Relaxed point defects in ErZnAl (P63mc)

Each is one defect in a periodic cell, named by the atoms that it adds and removes. Nearby atoms may have rearranged, and its site needn't be the most stable one. Unless it was free, the lattice is the bulk crystal's, which may come from another functional.

One Er vacancy (Al16Er15Zn16), relaxed in r2SCAN:
47
Lattice="0 -7.6626 -7.0577 -8.848 0 7.0577 -17.6961 15.3253 14.1153" pbc="T T T"
Al -2.211 -6.384 -5.11
Er -2.188 -3.816 -3.508
Zn -4.401 -2.539 -2.047
Al -4.419 -5.102 -1.625
Er -6.621 -3.835 0.02
Er -8.848 0.005 0.017
Er -4.426 0.016 0.019
Zn -8.848 -5.149 1.451
Zn -6.633 -1.276 1.456
Al -8.848 -2.551 1.914
Al -11.053 1.28 1.965
Al -6.643 1.28 1.965
Er -13.267 -0.007 3.553
Er -8.848 -0.01 3.584
Er -11.015 3.845 3.552
Er -6.681 3.845 3.552
Zn -11.078 1.292 4.969
Zn -6.618 1.292 4.969
Zn -13.295 5.124 5.011
Zn -8.848 5.087 5.095
Al -13.277 2.56 5.433
Al -15.479 -1.279 5.498
Al -10.962 -1.218 5.621
Al -8.848 2.433 5.614
Er -15.457 3.82 7.071
Er -11.075 3.828 7.078
Er -13.27 7.678 7.077
Zn -17.696 2.554 8.511
Zn -15.511 6.404 8.498
Zn -11.063 6.386 8.514
Zn -13.272 2.555 8.582
Al -17.696 5.113 8.926
Al -13.28 5.114 9.019
Al -15.485 8.941 9.005
Er -17.696 7.633 10.556
Er -22.125 7.656 10.611
Er -15.508 11.509 10.608
Zn -19.902 8.937 12.055
Zn -15.491 8.937 12.055
Zn -17.696 12.749 12.068
Al -17.696 10.205 12.542
Al -19.913 6.384 12.555
Al -24.43 6.445 12.679
Er -19.935 11.483 14.129
Zn -22.12 10.217 15.64
Zn -19.881 14.067 15.555
Al -22.112 12.777 16.077

One Zn vacancy (Al16Er16Zn15), relaxed in r2SCAN:
47
Lattice="0 -7.6626 -7.0577 -8.848 0 7.0577 -17.6961 15.3253 14.1153" pbc="T T T"
Al -2.237 -6.401 -5.068
Er -2.213 -3.829 -3.495
Zn -4.414 -2.554 -2.028
Al -4.44 -5.1 -1.552
Er -6.756 -3.903 0.048
Er -8.848 0.007 0.032
Er -4.425 0.008 0.028
Er -8.848 -7.508 0.055
Zn -6.642 -1.286 1.462
Al -8.848 -2.538 1.966
Al -11.066 1.283 1.959
Al -6.63 1.283 1.959
Er -8.848 -0.013 3.544
Er -13.253 -0.025 3.567
Zn -11.063 1.287 4.983
Zn -6.633 1.287 4.983
Zn -13.282 5.109 5.029
Zn -8.848 5.119 4.983
Al -8.848 2.564 5.249
Al -15.482 -1.298 5.517
Al -11.034 -1.268 5.524
Al -13.256 2.563 5.506
Er -15.483 3.824 7.087
Er -10.94 3.76 7.106
Er -13.271 7.671 7.085
Zn -13.257 2.555 8.531
Zn -15.487 6.394 8.517
Zn -11.054 6.377 8.52
Zn -17.696 2.557 8.557
Al -17.696 5.129 8.998
Al -13.251 5.106 8.99
Al -15.459 8.925 9.048
Er -19.936 3.858 10.585
Er -15.456 3.858 10.585
Er -22.139 7.637 10.624
Er -17.696 7.668 10.62
Er -15.483 11.496 10.621
Zn -19.915 8.938 12.064
Zn -15.477 8.938 12.064
Zn -17.696 12.768 12.075
Al -24.358 6.395 12.581
Al -19.91 6.365 12.575
Al -17.696 10.211 12.561
Er -19.909 11.487 14.145
Zn -22.135 10.218 15.589
Zn -19.906 14.056 15.574
Al -22.142 12.768 16.048

One Al vacancy (Al15Er16Zn16), relaxed in r2SCAN:
47
Lattice="0 -7.6626 -7.0577 -8.848 0 7.0577 -17.6961 15.3253 14.1153" pbc="T T T"
Al -2.216 -6.376 -5.094
Er -2.172 -3.841 -3.462
Zn -4.403 -2.55 -2.012
Al -4.406 -5.094 -1.53
Er -6.65 -3.837 0.037
Er -4.429 0.012 0.06
Zn -8.848 -5.105 1.489
Zn -6.657 -1.269 1.483
Al -8.848 -2.547 1.938
Al -11.075 1.284 1.997
Al -6.621 1.284 1.997
Er -13.279 -0.006 3.576
Er -8.848 -0.036 3.58
Er -11.097 3.862 3.591
Er -6.599 3.862 3.591
Zn -11.071 1.284 5.045
Zn -6.625 1.284 5.045
Zn -13.293 5.112 5.046
Zn -8.848 5.139 5.04
Al -8.848 2.565 5.414
Al -15.495 -1.263 5.529
Al -11.065 -1.28 5.532
Al -13.29 2.569 5.528
Er -17.696 0.135 7.093
Er -15.582 3.789 7.092
Er -11.046 3.826 7.094
Er -17.696 7.686 7.104
Er -13.267 7.675 7.117
Zn -13.277 2.576 8.546
Zn -11.039 6.394 8.54
Zn -15.475 6.38 8.552
Zn -17.696 2.574 9.045
Al -13.25 5.11 9.029
Al -15.48 8.949 9.021
Al -17.696 5.154 9.071
Er -22.113 7.657 10.634
Er -17.696 7.728 10.655
Er -15.524 11.484 10.653
Zn -19.938 8.93 12.129
Zn -15.454 8.93 12.129
Zn -17.696 12.8 12.156
Al -24.327 6.383 12.59
Al -19.897 6.4 12.587
Er -19.81 11.452 14.15
Zn -22.115 10.238 15.604
Zn -19.917 14.042 15.609
Al -22.142 12.773 16.087
